Relaxed crystal structures

Y2CS (R-3m), relaxed in HSE06:
{"group": "R-3m", "cell": {"a": 3.711, "c": 19.038}, "sites": [["Y", "6c", 0, 0, 0.2633], ["C", "3a", 0, 0, 0], ["S", "3b", 0, 0, 0.5]]}

Tl3YS3 (P21/m), relaxed in HSE06:
{"group": "P2_1/m", "cell": {"a": 8.801, "b": 4.045, "c": 11.961, "beta": 95.17}, "sites": [["Tl", "2e", 0.1125, 0.25, 0.3643], ["Tl", "2e", 0.1752, 0.25, 0.8494], ["Tl", "2e", 0.6466, 0.25, 0.8754], ["Y", "2e", 0.6098, 0.25, 0.3853], ["S", "2e", 0.1777, 0.25, 0.6046], ["S", "2e", 0.5889, 0.25, 0.1564], ["S", "2e", 0.6044, 0.25, 0.6151]]}

Y2MoO6 (C2/c), relaxed in HSE06:
{"group": "C2/c", "cell": {"a": 16.37, "b": 11.034, "c": 5.349, "beta": 108.59}, "sites": [["Y", "4e", 0, 0.107, 0.25], ["Y", "4e", 0, 0.6363, 0.25], ["Y", "8f", 0.1677, 0.1161, 0.8776], ["Mo", "8f", 0.1541, 0.3595, 0.4419], ["O", "8f", 0.0719, 0.2355, 0.5842], ["O", "8f", 0.08, 0.4676, 0.4864], ["O", "8f", 0.0918, 0.0186, 0.0776], ["O", "8f", 0.1065, 0.2804, 0.1382], ["O", "8f", 0.2267, 0.2971, 0.7428], ["O", "8f", 0.2349, 0.4463, 0.3675]]}

YInSe3 (R3m), relaxed in HSE06:
{"group": "R3m", "cell": {"a": 4.159, "c": 29.934}, "sites": [["Y", "3a", 0, 0, 0], ["In", "3a", 0, 0, 0.1923], ["Se", "3a", 0, 0, 0.2767], ["Se", "3a", 0, 0, 0.4883], ["Se", "3a", 0, 0, 0.7131]]}

YInSe3 (Pnma), relaxed in HSE06:
{"group": "Pnma", "cell": {"a": 8.355, "b": 3.919, "c": 14.677}, "sites": [["Y", "4c", 0.3339, 0.25, 0.8036], ["In", "4c", 0.193, 0.25, 0.0498], ["Se", "4c", 0.3661, 0.25, 0.2047], ["Se", "4c", 0.156, 0.25, 0.4515], ["Se", "4c", -0.0112, 0.25, 0.8796]]}
